Relaxed surfaces of TaOAt2 (C2/m)

Miller indices refer to the conventional cell with roughly a = 15.4 Å, b = 3.9 Å, c = 7.6 Å, beta = 105.4°. A slab's termination, or an adsorbate's site, needn't be the most stable one. Unless it was free, the lattice is the bulk crystal's, which may come from another functional.

A (100) slab (8 At, 4 O and 4 Ta atoms), relaxed in r2SCAN+rVV10:
16
Lattice="3.8539 0 0 0 7.5482 0 0 0 27.1076" pbc="T T F"
At 0 7.202 7.238
At 0 3.433 7.724
Ta 0 1.179 9.666
O 1.927 1.238 9.669
O 1.927 5.625 9.678
Ta 0 5.684 9.672
At 0 3.426 11.625
At 0 7.217 12.096
At 1.927 5.071 15.011
At 1.927 1.314 15.483
O 0 3.502 17.439
Ta 1.927 3.561 17.442
Ta 1.927 6.604 17.435
O 0 6.663 17.43
At 1.927 1.307 19.384
At 1.927 5.086 19.869

A (100) slab (12 At, 6 O and 6 Ta atoms), relaxed in r2SCAN+rVV10 with the first 8 atoms held:
24
Lattice="3.8539 0 0 0 7.5482 0 0 0 34.5379" pbc="T T F"
At 1.927 5.08 14.88
At 1.927 1.348 15.341
O 0 3.52 17.287
Ta 1.927 3.581 17.282
Ta 1.927 6.636 17.256
O 0 6.697 17.251
At 1.927 1.32 19.197
At 1.927 5.137 19.658
At 0 7.203 7.108
At 0 3.434 7.595
Ta 0 1.18 9.536
O 1.927 1.238 9.539
O 1.927 5.627 9.548
Ta 0 5.687 9.543
At 0 3.427 11.494
At 0 7.219 11.968
At 0 2.998 22.57
At 0 6.79 23.044
O 1.927 1.431 24.999
Ta 0 1.489 25.002
Ta 0 4.53 24.995
O 1.927 4.59 24.99
At 0 6.783 26.942
At 0 3.014 27.43
